Relaxed structures: Si0.6875Ge0.21875Sn0.09375/Si0.5Ge0.5 on Si0.6875Ge0.21875Sn0.09375(110)

Each layer is strained to the substrate's lattice, and an alloy is one quasirandom cell.

Bulk Si0.6875Ge0.21875Sn0.09375, strained in its (110) plane (7 Ge, 22 Si and 3 Sn atoms), relaxed in r2SCAN+rVV10:
32
Lattice="7.8956 0 0 0 11.166 0 0 0 7.8829" pbc="T T T"
Si 1.853 4.104 0.969
Si 0.038 5.57 1.033
Sn 3.915 5.559 1.021
Si 1.97 9.753 1.019
Si 5.925 9.762 1.001
Si 0.012 11.107 1.032
Si 3.934 11.113 1.031
Si 6.047 4.181 1.121
Si 3.952 1.397 2.938
Ge 1.95 2.751 2.922
Si 0.039 6.983 2.935
Si 5.945 8.305 2.855
Si 7.89 1.365 2.954
Si 5.947 2.751 2.977
Si 3.919 7.105 3.01
Si 1.956 8.401 2.967
Si 5.948 4.271 4.794
Si 0.132 0.045 4.883
Si 3.816 0.053 4.888
Ge 1.945 4.19 4.933
Ge 3.958 5.635 4.875
Si 7.885 5.623 4.88
Si 1.957 9.775 4.893
Sn 5.937 9.797 4.917
Ge 3.938 7.084 6.836
Ge 0.121 1.282 6.908
Ge 3.819 1.327 6.926
Si 1.941 2.793 6.922
Sn 5.943 2.802 6.878
Ge 0.011 6.963 6.919
Si 1.953 8.449 6.886
Si 5.944 8.359 7.002

Bulk Si0.5Ge0.5, strained in its (110) plane (Si0.5Ge0.5), relaxed in r2SCAN+rVV10:
{"group": "P2", "cell": {"a": 7.796, "b": 11.166, "c": 7.896, "beta": 90.0}, "sites": [["Ge", "1a", 0, 0.5, 0], ["Ge", "1a", 0, 0.9952, 0], ["Ge", "1c", 0.5, 0.0006, 0], ["Ge", "1c", 0.5, 0.5054, 0], ["Ge", "2e", 0.0039, 0.6265, 0.7461], ["Ge", "2e", 0.004, 0.1225, 0.2539], ["Ge", "2e", 0.252, 0.3773, 0.496], ["Ge", "2e", 0.2524, 0.3719, 0.0039], ["Ge", "2e", 0.2538, 0.248, 0.7478], ["Ge", "2e", 0.2539, 0.7529, 0.2519], ["Si", "1b", 0, 0.5003, 0.5], ["Si", "1b", 0, 0.9956, 0.5], ["Si", "1d", 0.5, 0.0005, 0.5], ["Si", "1d", 0.5, 0.5052, 0.5], ["Si", "2e", 0.2519, 0.877, 0.5037], ["Si", "2e", 0.2523, 0.8723, 0.9964], ["Si", "2e", 0.2539, 0.2479, 0.2522], ["Si", "2e", 0.254, 0.7527, 0.7481], ["Si", "2e", 0.4964, 0.1228, 0.2539], ["Si", "2e", 0.4965, 0.6268, 0.7462]]}

A superlattice of the two layers (46 Ge, 76 Si and 6 Sn atoms), relaxed in r2SCAN:
128
Lattice="7.8956 0 0 0 11.166 0 0 0 31.3581" pbc="T T T"
Si 1.854 4.1 0.933
Si 6.038 4.078 1.015
Si 0 5.531 1.023
Sn 3.946 5.53 0.977
Si 1.974 9.819 1.035
Si 5.92 9.78 0.961
Si 3.954 11.159 1.019
Si 7.887 11.155 1.007
Si 5.943 8.303 2.806
Si 3.951 1.41 2.937
Si 5.947 2.748 2.949
Ge 1.948 2.767 2.904
Si 0.026 6.969 2.911
Si 1.95 8.402 2.935
Si 7.89 1.371 2.95
Si 3.92 7.097 2.963
Si 5.948 4.286 4.751
Si 0.136 0.036 4.865
Si 3.808 0.045 4.865
Ge 1.942 4.2 4.913
Ge 3.956 5.646 4.853
Si 7.884 5.634 4.865
Si 1.956 9.757 4.876
Sn 5.934 9.793 4.878
Sn 5.94 2.805 6.832
Ge 3.939 7.08 6.831
Ge 0.121 1.284 6.884
Ge 3.817 1.326 6.896
Si 1.941 2.796 6.897
Ge 0.009 6.966 6.9
Si 1.954 8.444 6.871
Si 5.943 8.362 6.975
Si 1.853 4.103 8.83
Si 0.037 5.568 8.885
Sn 3.919 5.559 8.913
Si 1.973 9.755 8.875
Si 5.925 9.767 8.856
Si 0.013 11.106 8.889
Si 3.935 11.115 8.884
Si 6.051 4.173 8.97
Si 5.952 8.317 10.716
Si 7.892 1.343 10.819
Si 3.955 1.396 10.785
Ge 1.947 2.74 10.776
Si 5.954 2.74 10.824
Si 0.039 6.988 10.776
Si 1.955 8.405 10.82
Si 3.925 7.12 10.904
Si 5.95 4.273 12.628
Si 3.818 0.048 12.727
Si 7.886 5.623 12.706
Si 0.136 0.044 12.771
Ge 1.952 4.203 12.766
Ge 3.967 5.63 12.765
Si 1.971 9.767 12.751
Sn 5.93 9.787 12.801
Ge 3.816 1.335 14.746
Ge 0.137 1.373 14.745
Sn 5.916 2.832 14.724
Ge 0.013 6.985 14.715
Si 1.982 8.405 14.72
Si 1.986 2.842 14.762
Ge 3.934 6.971 14.822
Si 5.915 8.311 14.87
Ge 2.006 4.176 16.749
Ge 0.033 5.614 16.747
Ge 5.895 9.784 16.749
Ge 0.024 0.005 16.767
Si 3.925 0 16.751
Si 3.916 5.611 16.792
Ge 2.002 9.727 16.753
Ge 5.891 4.269 16.873
Si 3.975 1.359 18.704
Si 7.867 1.42 18.709
Ge 1.99 2.744 18.737
Si 5.904 2.761 18.742
Ge 0.036 7.029 18.728
Ge 3.907 6.967 18.753
Si 1.991 8.401 18.753
Ge 5.901 8.402 18.767
Si 5.889 4.149 20.645
Ge 7.892 5.513 20.649
Si 2.002 9.817 20.628
Si 3.951 0.005 20.66
Ge 7.889 0.005 20.657
Si 2.003 4.157 20.685
Si 3.948 5.512 20.66
Si 5.89 9.803 20.703
Si 0.027 1.426 22.596
Si 3.918 1.375 22.602
Si 1.986 2.758 22.582
Ge 5.907 2.758 22.598
Ge 3.979 6.956 22.58
Ge 7.864 7.01 22.586
Ge 1.989 8.402 22.571
Si 5.905 8.399 22.584
Ge 2.005 4.173 24.527
Si 3.946 5.579 24.534
Ge 5.89 9.795 24.536
Si 3.947 0.047 24.566
Ge 0 0.054 24.564
Ge 5.888 4.175 24.599
Ge 0.001 5.586 24.566
Ge 2.004 9.795 24.595
Si 3.976 1.374 26.533
Si 7.869 1.446 26.521
Ge 1.994 2.771 26.544
Ge 3.912 6.937 26.494
Ge 0.032 7.01 26.545
Si 1.995 8.392 26.547
Ge 5.898 8.386 26.54
Si 5.902 2.77 26.551
Si 3.945 5.528 28.434
Si 1.994 9.803 28.432
Ge 0.001 11.162 28.429
Si 3.948 -0.001 28.473
Si 2.002 4.155 28.511
Si 5.894 4.161 28.455
Ge 0.002 5.522 28.488
Si 5.904 9.808 28.467
Ge 3.983 7.065 30.265
Si 0.023 1.344 30.41
Si 3.925 1.36 30.429
Si 1.957 2.717 30.397
Ge 5.939 2.729 30.396
Ge 1.96 8.438 30.406
Si 5.934 8.445 30.371
Ge 7.86 6.986 30.453
